Relaxed structures: Cmcm CaPtO3(110) on C2221 Y3TaO7(100)

2 cells of CaPtO3(110) on 1 of Y3TaO7(100), with [001] along [001]; the film is strained by +1.2% and +0.9% in the plane and −0.3% along its normal. The learned potential PET-MAD placed the film on the substrate, for up to three pairs of terminations. DFT then relaxed up to 6 Å on each side of the interface, with the rest of the substrate held and the rest of the film rigid, and the same atoms of each slab alone.

The interface (32 Ca, 166 O, 32 Pt, 10 Ta and 30 Y atoms), relaxed in r2SCAN+rVV10:
270
Lattice="7.4245 0 0 0 10.4666 0 0 0 56" pbc="T T F"
O 0.42 5.606 6.813
Y 1.814 3.13 7.025
O 3.754 4.044 7.1
Y 1.052 7.568 7.413
O 2.965 6.764 7.565
O 7.152 3.185 7.811
O 2.069 1.515 8.319
O 5.762 9.068 8.429
Ta 7.239 4.911 8.507
Ta 3.649 5.288 8.507
O 5.527 5.796 8.587
O 1.766 9.241 8.648
O 1.812 4.463 8.759
Y 3.766 0.016 8.924
O 5.461 1.24 8.91
Y 7.319 0.109 8.974
O 0.407 6.812 9.339
O 3.895 3.984 10.123
Y 5.636 7.655 10.089
O 3.588 6.558 10.2
Y 1.843 2.89 10.393
O 7.236 4.232 10.37
Y 5.59 2.62 10.549
Y 1.925 7.981 10.591
O 0.251 1.337 10.836
O 4.018 9.199 10.848
O 3.354 1.292 10.942
O 7.191 9.175 10.852
Y 3.76 5.263 12.112
Ta 3.712 0 12.341
O 5.568 0.704 12.349
O 5.568 3.781 12.349
O 1.856 3.882 12.349
O 5.568 6.585 12.349
O 1.856 6.686 12.349
O 1.856 9.762 12.349
Ta 0 0 12.357
Y 0 5.233 12.544
O 0.308 1.335 13.721
O 7.117 9.132 13.721
O 3.524 1.288 13.873
O 3.9 9.179 13.873
Y 5.622 2.433 14.084
Y 1.802 8.034 14.084
Y 1.91 2.801 14.34
Y 5.515 7.666 14.34
O 7.236 3.945 14.551
O 0.188 6.521 14.551
O 4.02 3.898 14.702
O 3.405 6.568 14.702
Y 3.712 0 15.88
O 5.568 1.351 16.075
O 1.856 1.453 16.075
O 1.856 4.529 16.075
Ta 0 5.233 16.082
Ta 3.712 5.233 16.067
O 5.568 5.938 16.075
O 5.568 9.014 16.075
O 1.856 9.116 16.075
Y 0 0 16.27
O 7.117 3.898 17.447
O 0.308 6.568 17.447
O 3.9 3.945 17.598
O 3.524 6.521 17.598
Y 1.802 2.801 17.81
Y 5.622 7.666 17.81
Y 5.515 2.433 18.066
Y 1.91 8.034 18.066
O 0.188 1.288 18.277
O 7.236 9.179 18.277
O 3.405 1.335 18.428
O 4.02 9.132 18.428
Y 3.712 5.233 19.605
O 5.6 6.59 19.646
O 1.851 9.881 19.644
Y 0.029 5.302 19.673
O 5.571 0.664 19.808
Ta 0.01 10.397 19.816
Ta 3.68 10.432 19.786
O 1.823 3.843 19.865
O 5.591 3.786 19.874
O 1.827 6.724 19.879
O 7.209 9.003 21.128
O 0.297 1.222 21.289
O 3.465 1.245 21.312
O 3.822 9.052 21.287
Y 5.587 2.325 21.503
Y 5.524 7.627 21.632
O 3.866 6.008 21.73
O 7.247 6.021 21.777
Y 1.883 2.706 21.957
Y 1.84 7.517 22.026
O 7.043 3.384 22.849
O 4.16 3.454 22.817
O 1.865 4.769 23.012
Y 3.656 10.378 23.239
O 5.52 1.151 23.35
Y 0.061 0.054 23.439
O 1.793 9.203 23.395
Ta 3.686 5.193 23.54
O 5.625 8.954 23.481
Ta 0.039 5.154 23.568
O 1.932 1.429 23.7
O 3.355 7.03 24.005
O 5.577 5.472 24.056
O 0.444 6.942 24.085
Y 5.533 2.749 24.814
Y 5.597 7.535 25.052
O 0.242 4.176 25.349
O 3.455 4.215 25.322
O 7.145 1.153 25.611
Ca 1.886 2.372 25.72
Ca 1.886 7.566 25.74
O 4.131 1.342 25.919
O 4.099 6.782 26.488
O 7.044 6.799 26.527
O 5.577 9.41 26.602
O 5.557 4.185 26.921
Pt 0.006 10.136 26.896
Pt 3.74 10.168 26.967
O 1.857 0.445 27.149
Pt 3.72 4.984 27.199
Pt 7.393 4.983 27.204
O 1.847 5.768 27.312
Ca 5.522 2.07 27.995
Ca 5.545 7.528 28.095
O 0.303 3.286 28.291
O 3.347 3.297 28.296
O 3.332 8.707 28.304
O 0.342 8.751 28.311
O 4.027 5.76 29.055
O 7.06 5.761 29.055
Ca 1.813 1.668 29.161
O 4.021 0.67 29.255
O 7.028 0.693 29.273
Ca 1.825 6.985 29.251
O 5.535 3.347 29.913
O 5.538 8.662 30.029
Pt 3.669 4.093 30.152
Pt 7.403 4.09 30.151
Pt 3.676 9.406 30.153
Pt 7.394 9.422 30.15
O 1.824 4.889 30.361
O 1.823 10.165 30.379
Ca 5.535 1.292 30.934
Ca 5.54 6.487 30.923
O 0.327 7.67 31.24
O 3.337 7.664 31.24
O 3.303 2.449 31.28
O 0.351 2.451 31.285
O 4.011 4.877 32.026
O 7.048 4.882 32.023
O 4.011 10.11 32.026
O 7.048 10.116 32.023
Ca 1.831 0.802 32.383
Ca 1.831 6.035 32.383
O 5.544 2.403 32.883
O 5.544 7.636 32.883
Pt 3.687 3.179 33.124
Pt 7.399 3.181 33.124
Pt 3.687 8.413 33.124
Pt 7.399 8.414 33.124
O 1.829 3.956 33.367
O 1.829 9.19 33.367
Ca 5.546 0.325 33.867
Ca 5.546 5.558 33.867
O 0.328 1.48 34.225
O 3.361 1.483 34.221
O 0.328 6.713 34.225
O 3.361 6.716 34.221
O 4.011 3.91 35.01
O 7.048 3.915 35.007
O 4.011 9.143 35.01
O 7.048 9.149 35.007
Ca 1.831 5.069 35.367
Ca 1.831 10.302 35.367
O 5.544 1.436 35.867
O 5.544 6.669 35.867
Pt 3.687 2.213 36.108
Pt 7.399 2.214 36.108
Pt 3.687 7.446 36.108
Pt 7.399 7.447 36.108
O 1.829 2.99 36.351
O 1.829 8.223 36.351
Ca 5.546 4.591 36.85
Ca 5.546 9.825 36.85
O 0.328 0.513 37.209
O 3.361 0.516 37.206
O 0.328 5.746 37.209
O 3.361 5.75 37.206
O 4.011 2.943 37.994
O 7.048 2.949 37.991
O 4.011 8.177 37.994
O 7.048 8.182 37.991
Ca 1.831 4.102 38.352
Ca 1.831 9.335 38.352
O 5.544 0.469 38.851
O 5.544 5.703 38.851
Pt 3.687 1.246 39.092
Pt 7.399 1.247 39.092
Pt 3.687 6.479 39.092
Pt 7.399 6.481 39.092
O 1.829 2.023 39.335
O 1.829 7.256 39.335
Ca 5.546 3.624 39.834
Ca 5.546 8.858 39.834
O 0.328 4.779 40.193
O 3.361 4.783 40.19
O 0.328 10.012 40.193
O 3.361 10.016 40.19
O 4.011 1.976 40.978
O 7.048 1.982 40.975
O 4.011 7.21 40.978
O 7.048 7.215 40.975
Ca 1.831 3.135 41.335
Ca 1.831 8.368 41.335
O 5.544 4.736 41.835
O 5.544 9.969 41.835
Pt 3.687 0.279 42.076
Pt 7.399 0.28 42.076
Pt 3.687 5.512 42.076
Pt 7.399 5.514 42.076
O 1.829 1.056 42.319
O 1.829 6.289 42.319
Ca 5.546 2.658 42.818
Ca 5.546 7.891 42.818
O 0.328 3.812 43.177
O 3.361 3.816 43.173
O 0.328 9.046 43.177
O 3.361 9.049 43.173
O 4.011 1.01 43.962
O 7.048 1.015 43.959
O 4.011 6.243 43.962
O 7.048 6.248 43.959
Ca 1.83 2.086 44.38
Ca 1.83 7.32 44.38
O 5.541 3.776 44.796
O 5.541 9.009 44.796
Pt 3.685 4.541 45.063
Pt 7.397 4.543 45.063
Pt 3.685 9.774 45.063
Pt 7.397 9.777 45.063
O 1.828 0.05 45.422
O 1.828 5.284 45.422
Ca 5.536 1.6 45.727
Ca 5.536 6.834 45.727
O 0.262 2.841 46.076
O 3.396 2.838 46.075
O 0.262 8.074 46.076
O 3.396 8.071 46.075
O 3.999 5.142 46.985
O 7.072 5.146 46.981
O 3.999 10.375 46.985
O 7.072 10.379 46.981
O 5.534 2.596 47.723
O 5.534 7.829 47.723
Ca 1.825 0.772 47.758
Ca 1.825 6.005 47.758
Pt 0.006 3.248 48.001
Pt 3.639 3.245 48.001
Pt 0.006 8.481 48.001
Pt 3.639 8.478 48.001
O 1.823 3.877 48.447
O 1.823 9.11 48.447
Ca 5.535 0.627 48.744
Ca 5.535 5.86 48.744
O 0.13 1.753 49.154
O 3.513 1.754 49.159
O 0.13 6.987 49.154
O 3.513 6.987 49.159

The strained slab of Cmcm CaPtO3(110) alone (32 Ca, 96 O and 32 Pt atoms), relaxed in r2SCAN+rVV10:
160
Lattice="7.4245 0 0 0 10.4666 0 0 0 38.4" pbc="T T F"
O 3.85 1.691 7.707
O 7.231 1.691 7.707
O 3.85 6.924 7.707
O 7.231 6.924 7.707
Ca 1.829 2.846 8.097
Ca 1.829 8.079 8.097
O 5.54 4.787 8.37
O 5.54 10.02 8.37
Pt 3.713 0.189 8.827
Pt 7.368 0.189 8.827
Pt 3.713 5.422 8.827
Pt 7.368 5.423 8.827
O 1.828 0.863 9.111
Ca 5.54 2.679 9.082
O 1.828 6.096 9.111
Ca 5.54 7.913 9.081
O 0.3 3.533 9.831
O 3.358 3.533 9.829
O 0.3 8.766 9.831
O 3.358 8.766 9.829
O 3.975 0.616 10.741
O 7.103 0.616 10.74
O 3.975 5.849 10.741
O 7.103 5.85 10.74
Ca 1.829 1.873 11.086
Ca 1.829 7.106 11.086
O 5.54 3.409 11.389
O 5.54 8.642 11.389
Pt 3.681 4.157 11.746
Pt 7.398 4.158 11.746
Pt 3.681 9.39 11.746
Pt 7.398 9.392 11.746
O 1.827 4.934 12.006
O 1.827 10.167 12.006
Ca 5.54 1.374 12.432
Ca 5.54 6.608 12.432
O 0.308 2.448 12.844
O 3.356 2.445 12.843
O 0.308 7.681 12.844
O 3.356 7.678 12.843
O 4.014 4.874 13.627
O 7.05 4.879 13.624
O 4.014 10.107 13.627
O 7.05 10.112 13.624
Ca 1.834 0.799 13.984
Ca 1.834 6.032 13.984
O 5.547 2.399 14.483
O 5.547 7.633 14.483
Pt 3.69 3.176 14.725
Pt 7.402 3.177 14.725
Pt 3.69 8.409 14.725
Pt 7.402 8.411 14.725
O 1.832 3.953 14.967
O 1.832 9.186 14.967
Ca 5.549 0.321 15.467
Ca 5.549 5.555 15.467
O 0.33 1.476 15.825
O 3.364 1.48 15.822
O 0.33 6.709 15.825
O 3.364 6.713 15.822
O 4.014 3.907 16.611
O 7.05 3.912 16.608
O 4.014 9.14 16.611
O 7.05 9.145 16.608
Ca 1.834 5.065 16.968
Ca 1.834 10.299 16.968
O 5.547 1.433 17.468
O 5.547 6.666 17.468
Pt 3.69 2.209 17.709
Pt 7.402 2.211 17.709
Pt 3.69 7.443 17.709
Pt 7.402 7.444 17.709
O 1.832 2.986 17.951
O 1.832 8.22 17.951
Ca 5.549 4.588 18.451
Ca 5.549 9.821 18.451
O 0.33 0.509 18.809
O 3.364 0.513 18.806
O 0.33 5.743 18.809
O 3.364 5.746 18.806
O 4.014 2.94 19.595
O 7.05 2.945 19.592
O 4.014 8.173 19.595
O 7.05 8.179 19.592
Ca 1.834 4.098 19.952
Ca 1.834 9.332 19.952
O 5.547 0.466 20.451
O 5.547 5.699 20.451
Pt 3.69 1.242 20.693
Pt 7.402 1.244 20.693
Pt 3.69 6.476 20.693
Pt 7.402 6.477 20.693
O 1.832 2.019 20.935
O 1.832 7.253 20.935
Ca 5.549 3.621 21.435
Ca 5.549 8.854 21.435
O 0.33 4.776 21.793
O 3.364 4.779 21.79
O 0.33 10.009 21.793
O 3.364 10.013 21.79
O 4.014 1.973 22.579
O 7.05 1.978 22.576
O 4.014 7.206 22.579
O 7.05 7.212 22.576
Ca 1.834 3.132 22.936
Ca 1.834 8.365 22.936
O 5.547 4.732 23.436
O 5.547 9.966 23.436
Pt 3.69 0.276 23.677
Pt 7.402 0.277 23.677
Pt 3.69 5.509 23.677
Pt 7.402 5.51 23.677
O 1.832 1.052 23.919
O 1.832 6.286 23.919
Ca 5.549 2.654 24.419
Ca 5.549 7.887 24.419
O 0.33 3.809 24.777
O 3.364 3.812 24.774
O 0.33 9.042 24.777
O 3.364 9.046 24.774
O 4.014 1.006 25.563
O 7.05 1.012 25.56
O 4.014 6.239 25.563
O 7.05 6.245 25.56
Ca 1.833 2.083 25.981
Ca 1.833 7.316 25.981
O 5.544 3.772 26.397
O 5.544 9.006 26.397
Pt 3.688 4.538 26.663
Pt 7.4 4.54 26.664
Pt 3.688 9.771 26.663
Pt 7.4 9.773 26.664
O 1.831 0.047 27.023
O 1.831 5.28 27.023
Ca 5.539 1.597 27.328
Ca 5.539 6.83 27.328
O 0.265 2.837 27.676
O 3.398 2.834 27.675
O 0.265 8.071 27.676
O 3.398 8.068 27.675
O 4.002 5.138 28.585
O 7.075 5.143 28.582
O 4.002 10.372 28.585
O 7.075 10.376 28.582
O 5.537 2.592 29.324
O 5.537 7.826 29.324
Ca 1.828 0.769 29.358
Ca 1.828 6.002 29.358
Pt 0.009 3.244 29.601
Pt 3.642 3.242 29.601
Pt 0.009 8.478 29.601
Pt 3.642 8.475 29.601
O 1.826 3.873 30.047
O 1.826 9.107 30.047
Ca 5.537 0.623 30.344
Ca 5.537 5.857 30.344
O 0.132 1.75 30.754
O 3.516 1.751 30.759
O 0.132 6.984 30.754
O 3.516 6.984 30.759

The interface (32 Ca, 166 O, 32 Pt, 10 Ta and 30 Y atoms), relaxed in r2SCAN+rVV10:
270
Lattice="7.4245 0 0 0 10.4666 0 0 0 57.6" pbc="T T F"
O 3.774 9.032 7.191
Y 2.032 7.79 7.434
Y 5.387 7.5 7.548
O 0.135 6.504 7.618
O 3.511 6.337 7.687
O 4.539 3.683 8.197
O 1.843 4.64 9.09
Ta 3.817 4.973 9.136
O 5.846 8.801 9.065
Y 3.717 10.335 9.111
O 1.893 1.14 9.204
O 1.731 8.833 9.206
Ta 0.07 5.366 9.29
O 5.585 5.987 9.25
O 5.502 1.006 9.491
Y 7.42 10.43 9.615
O 7.055 3.767 10.175
Y 1.805 2.714 10.721
O 3.789 3.909 10.8
O 0.275 6.437 10.77
O 3.564 6.517 10.77
Y 5.551 7.633 10.981
Y 5.457 2.421 11.122
Y 1.97 7.976 11.252
O 3.978 9.224 11.399
O 0.203 1.313 11.459
O 7.219 9.139 11.472
O 3.346 1.372 11.669
Y 3.68 5.197 12.725
Ta 3.712 0 12.941
O 5.568 0.704 12.949
O 5.568 3.781 12.949
O 1.856 3.882 12.949
O 5.568 6.585 12.949
O 1.856 6.686 12.949
O 1.856 9.762 12.949
Ta 0 0 12.956
Y 0 5.233 13.144
O 0.308 1.335 14.321
O 7.117 9.132 14.321
O 3.524 1.288 14.472
O 3.9 9.179 14.472
Y 5.622 2.433 14.684
Y 1.802 8.034 14.684
Y 1.91 2.801 14.94
Y 5.515 7.666 14.94
O 7.236 3.945 15.151
O 0.188 6.521 15.151
O 4.02 3.898 15.302
O 3.405 6.568 15.302
Y 3.712 0 16.48
O 5.568 1.351 16.674
O 1.856 1.453 16.674
O 1.856 4.529 16.674
Ta 0 5.233 16.682
Ta 3.712 5.233 16.667
O 5.568 5.938 16.674
O 5.568 9.014 16.674
O 1.856 9.116 16.674
Y 0 0 16.869
O 7.117 3.898 18.047
O 0.308 6.568 18.047
O 3.9 3.945 18.198
O 3.524 6.521 18.198
Y 1.802 2.801 18.409
Y 5.622 7.666 18.409
Y 5.515 2.433 18.665
Y 1.91 8.034 18.665
O 0.188 1.288 18.876
O 7.236 9.179 18.876
O 3.405 1.335 19.028
O 4.02 9.132 19.028
Y 3.712 5.233 20.205
O 5.476 6.594 20.342
O 1.859 9.845 20.345
O 5.592 0.719 20.406
O 5.628 3.797 20.437
O 1.817 3.882 20.441
Y 7.409 5.249 20.389
Ta 0.015 10.447 20.398
Ta 3.719 10.459 20.404
O 1.942 6.687 20.463
O 7.152 9.05 21.696
O 0.3 1.309 21.858
O 3.554 1.383 21.891
O 3.921 9.171 21.855
Y 5.646 2.443 22.185
O 7.315 6.224 22.353
Y 5.473 7.638 22.372
Y 1.604 7.768 22.355
Y 1.894 2.851 22.592
O 4.078 4.011 22.797
O 7.208 3.776 23.063
O 3.428 6.759 23.279
Y 3.769 0.11 23.803
Y 0.157 0.242 23.937
O 5.697 9.149 23.906
O 1.913 9.334 23.851
O 5.626 1.405 24.167
O 1.978 1.47 24.185
O 1.918 4.674 24.194
Ta 3.775 5.129 24.237
Ta 0.019 5.28 24.256
O 5.569 6.135 24.512
O 0.754 7.034 24.5
Y 5.785 8.2 25.725
Y 1.922 8.385 25.764
O 4.058 4.329 25.948
O 7.111 4.624 26.033
O 4.184 9.841 26.109
O 7.245 9.838 26.101
Ca 5.744 1.274 26.487
O 3.629 7.334 26.798
O 0.399 2.099 26.922
O 0.352 7.412 27.049
Ca 5.434 5.721 27.349
O 1.88 4.387 27.584
O 1.943 9.74 27.61
Pt 3.624 3.617 27.801
Pt 0.067 3.758 27.829
O 5.537 3.033 27.974
Pt 0.061 9.119 28.018
Pt 3.809 9.068 27.958
O 5.649 8.296 28.113
Ca 1.838 1.327 28.507
Ca 1.957 6.471 28.529
O 4.056 0.304 29.015
O 7.099 5.46 28.997
O 7.113 0.35 29.079
O 4.139 5.768 29.19
O 0.35 3.052 29.722
O 3.386 3.116 29.724
O 0.373 8.344 29.846
O 3.41 8.346 29.817
Ca 5.573 1.907 29.986
Ca 5.645 7.195 30.145
O 1.878 0.322 30.625
O 1.878 5.53 30.615
Pt 0.023 4.742 30.851
Pt 3.753 4.792 30.86
Pt 0.026 10.043 30.907
Pt 3.731 10.034 30.885
O 5.594 3.977 31.071
O 5.591 9.282 31.129
Ca 1.899 2.403 31.579
Ca 1.895 7.608 31.575
O 4.073 1.26 31.983
O 7.099 1.263 31.989
O 7.099 6.438 31.964
O 4.085 6.462 31.988
O 0.366 4.022 32.742
O 3.402 4.027 32.745
O 0.366 9.255 32.742
O 3.402 9.261 32.745
Ca 5.582 2.869 33.102
Ca 5.582 8.102 33.102
O 1.869 1.268 33.602
O 1.869 6.501 33.602
Pt 0.014 0.49 33.843
Pt 3.726 0.492 33.843
Pt 0.014 5.724 33.843
Pt 3.726 5.725 33.843
O 5.584 4.948 34.086
O 5.584 10.181 34.086
Ca 1.867 3.346 34.585
Ca 1.867 8.58 34.585
O 4.052 2.188 34.94
O 7.086 2.192 34.944
O 4.052 7.421 34.94
O 7.086 7.425 34.944
O 0.366 4.989 35.726
O 3.402 4.994 35.729
O 0.366 10.222 35.726
O 3.402 10.228 35.729
Ca 5.582 3.836 36.086
Ca 5.582 9.069 36.086
O 1.869 2.235 36.586
O 1.869 7.468 36.586
Pt 0.014 1.457 36.827
Pt 3.726 1.458 36.827
Pt 0.014 6.69 36.827
Pt 3.726 6.692 36.827
O 5.584 0.682 37.07
O 5.584 5.915 37.07
Ca 1.867 4.313 37.569
Ca 1.867 9.546 37.569
O 4.052 3.155 37.924
O 7.086 3.158 37.928
O 4.052 8.388 37.924
O 7.086 8.392 37.928
O 0.366 0.722 38.71
O 3.402 0.728 38.713
O 0.366 5.956 38.71
O 3.402 5.961 38.713
Ca 5.582 4.803 39.07
Ca 5.582 10.036 39.07
O 1.869 3.202 39.57
O 1.869 8.435 39.57
Pt 0.014 2.424 39.811
Pt 3.726 2.425 39.811
Pt 0.014 7.657 39.811
Pt 3.726 7.659 39.811
O 5.584 1.648 40.054
O 5.584 6.882 40.054
Ca 1.867 0.047 40.553
Ca 1.867 5.28 40.553
O 4.052 4.122 40.908
O 7.086 4.125 40.912
O 4.052 9.355 40.908
O 7.086 9.359 40.912
O 0.366 1.689 41.694
O 3.402 1.695 41.697
O 0.366 6.923 41.694
O 3.402 6.928 41.697
Ca 5.582 0.536 42.054
Ca 5.582 5.769 42.054
O 1.869 4.169 42.554
O 1.869 9.402 42.554
Pt 0.014 3.391 42.795
Pt 3.726 3.392 42.795
Pt 0.014 8.624 42.795
Pt 3.726 8.626 42.795
O 5.584 2.615 43.038
O 5.584 7.849 43.038
Ca 1.867 1.014 43.537
Ca 1.867 6.247 43.537
O 4.052 5.089 43.892
O 7.086 5.092 43.896
O 4.052 10.322 43.892
O 7.086 10.325 43.896
O 0.366 2.656 44.678
O 3.402 2.662 44.681
O 0.366 7.889 44.678
O 3.402 7.895 44.681
Ca 5.543 1.53 45.072
Ca 5.543 6.764 45.072
O 1.875 5.138 45.544
O 1.875 10.371 45.544
Pt 0.02 4.345 45.768
Pt 3.734 4.384 45.761
Pt 0.02 9.578 45.768
Pt 3.734 9.617 45.761
O 5.588 3.609 46.035
O 5.588 8.843 46.035
Ca 1.888 1.988 46.555
Ca 1.888 7.221 46.555
O 7.136 0.807 46.814
O 7.136 6.04 46.814
O 4.048 0.853 46.888
O 4.048 6.086 46.888
O 3.386 3.647 47.606
O 3.386 8.88 47.606
O 0.278 3.656 47.679
O 0.278 8.889 47.679
Ca 5.517 2.667 48.162
Ca 5.517 7.901 48.162
O 1.705 0.971 48.627
O 1.705 6.204 48.627
Pt 7.17 0.251 48.724
Pt 7.17 5.484 48.724
Pt 3.462 0.017 48.784
Pt 3.462 5.25 48.784
O 5.396 4.699 49.141
O 5.396 9.933 49.141
Ca 1.324 2.954 49.712
Ca 1.324 8.188 49.712
O 6.818 1.772 49.831
O 6.818 7.006 49.831
O 2.799 4.518 50.391
O 2.799 9.751 50.391

The strained slab of Cmcm CaPtO3(110) alone (32 Ca, 96 O and 32 Pt atoms), relaxed in r2SCAN+rVV10:
160
Lattice="7.4245 0 0 0 10.4666 0 0 0 38.4" pbc="T T F"
O 4.635 4.707 7.183
O 4.636 9.94 7.183
O 0.683 2.177 7.749
O 0.683 7.41 7.749
Ca 6.162 0.999 7.812
Ca 6.162 6.232 7.812
O 2.061 4.499 8.425
O 2.061 9.732 8.425
Pt 0.289 3.704 8.819
Pt 3.981 3.911 8.752
Pt 0.289 8.938 8.819
Pt 3.981 9.144 8.752
O 5.761 2.967 8.909
O 5.761 8.2 8.909
Ca 1.997 1.3 9.393
Ca 1.997 6.534 9.393
O 4.09 0.266 9.948
O 7.174 0.277 9.851
O 4.09 5.499 9.948
O 7.174 5.51 9.851
O 3.396 3.059 10.647
O 3.396 8.292 10.647
O 0.328 3.111 10.723
O 0.328 8.345 10.723
Ca 5.585 1.918 10.958
Ca 5.585 7.152 10.958
O 1.875 0.306 11.487
O 1.875 5.539 11.487
Pt 0.015 4.795 11.756
Pt 3.727 4.754 11.764
Pt 0.015 10.028 11.756
Pt 3.727 9.988 11.764
O 5.587 3.992 11.976
O 5.587 9.226 11.976
Ca 1.91 2.374 12.461
Ca 1.91 7.608 12.461
O 4.075 1.234 12.849
O 7.096 1.256 12.842
O 4.075 6.467 12.849
O 7.096 6.49 12.842
O 0.361 4.039 13.621
O 3.397 4.044 13.624
O 0.361 9.272 13.621
O 3.397 9.277 13.624
Ca 5.577 2.886 13.981
Ca 5.577 8.119 13.981
O 1.864 1.285 14.48
O 1.864 6.518 14.48
Pt 0.009 0.507 14.722
Pt 3.721 0.508 14.722
Pt 0.009 5.74 14.722
Pt 3.721 5.742 14.722
O 5.579 4.965 14.964
O 5.579 10.198 14.964
Ca 1.862 3.363 15.464
Ca 1.862 8.596 15.464
O 4.047 2.205 15.819
O 7.081 2.208 15.822
O 4.047 7.438 15.819
O 7.081 7.442 15.822
O 0.361 5.006 16.605
O 3.397 5.011 16.608
O 0.361 10.239 16.605
O 3.397 10.244 16.608
Ca 5.577 3.852 16.965
Ca 5.577 9.086 16.965
O 1.864 2.252 17.464
O 1.864 7.485 17.464
Pt 0.009 1.474 17.706
Pt 3.721 1.475 17.706
Pt 0.009 6.707 17.706
Pt 3.721 6.708 17.706
O 5.579 0.698 17.948
O 5.579 5.932 17.948
Ca 1.862 4.33 18.448
Ca 1.862 9.563 18.448
O 4.047 3.172 18.803
O 7.081 3.175 18.806
O 4.047 8.405 18.803
O 7.081 8.409 18.806
O 0.361 0.739 19.589
O 3.397 0.745 19.592
O 0.361 5.973 19.589
O 3.397 5.978 19.592
Ca 5.577 4.819 19.949
Ca 5.577 10.053 19.949
O 1.864 3.219 20.448
O 1.864 8.452 20.448
Pt 0.009 2.441 20.69
Pt 3.721 2.442 20.69
Pt 0.009 7.674 20.69
Pt 3.721 7.675 20.69
O 5.579 1.665 20.932
O 5.579 6.898 20.932
Ca 1.862 0.063 21.432
Ca 1.862 5.297 21.432
O 4.047 4.138 21.787
O 7.081 4.142 21.79
O 4.047 9.372 21.787
O 7.081 9.375 21.79
O 0.361 1.706 22.573
O 3.397 1.711 22.576
O 0.361 6.939 22.573
O 3.397 6.945 22.576
Ca 5.577 0.553 22.933
Ca 5.577 5.786 22.933
O 1.864 4.185 23.432
O 1.864 9.419 23.432
Pt 0.009 3.407 23.674
Pt 3.721 3.409 23.674
Pt 0.009 8.641 23.674
Pt 3.721 8.642 23.674
O 5.579 2.632 23.916
O 5.579 7.865 23.916
Ca 1.862 1.03 24.416
Ca 1.862 6.264 24.416
O 4.047 5.105 24.771
O 7.081 5.109 24.774
O 4.047 10.339 24.771
O 7.081 10.342 24.774
O 0.361 2.673 25.556
O 3.397 2.678 25.56
O 0.361 7.906 25.556
O 3.397 7.912 25.56
Ca 5.537 1.547 25.951
Ca 5.537 6.78 25.951
O 1.87 5.155 26.422
O 1.87 10.388 26.422
Pt 0.015 4.361 26.646
Pt 3.729 4.401 26.639
Pt 0.015 9.595 26.646
Pt 3.729 9.634 26.639
O 5.583 3.626 26.913
O 5.583 8.859 26.913
Ca 1.883 2.005 27.433
Ca 1.883 7.238 27.433
O 7.131 0.824 27.692
O 7.131 6.057 27.692
O 4.043 0.87 27.766
O 4.043 6.103 27.766
O 3.381 3.664 28.484
O 3.381 8.897 28.484
O 0.273 3.673 28.558
O 0.273 8.906 28.558
Ca 5.512 2.684 29.041
Ca 5.512 7.917 29.041
O 1.7 0.987 29.505
O 1.7 6.22 29.505
Pt 7.165 0.268 29.602
Pt 7.165 5.501 29.602
Pt 3.457 0.034 29.662
Pt 3.457 5.267 29.662
O 5.39 4.716 30.019
O 5.39 9.95 30.019
Ca 1.319 2.971 30.59
Ca 1.319 8.204 30.59
O 6.813 1.789 30.709
O 6.813 7.022 30.709
O 2.793 4.535 31.269
O 2.793 9.768 31.269
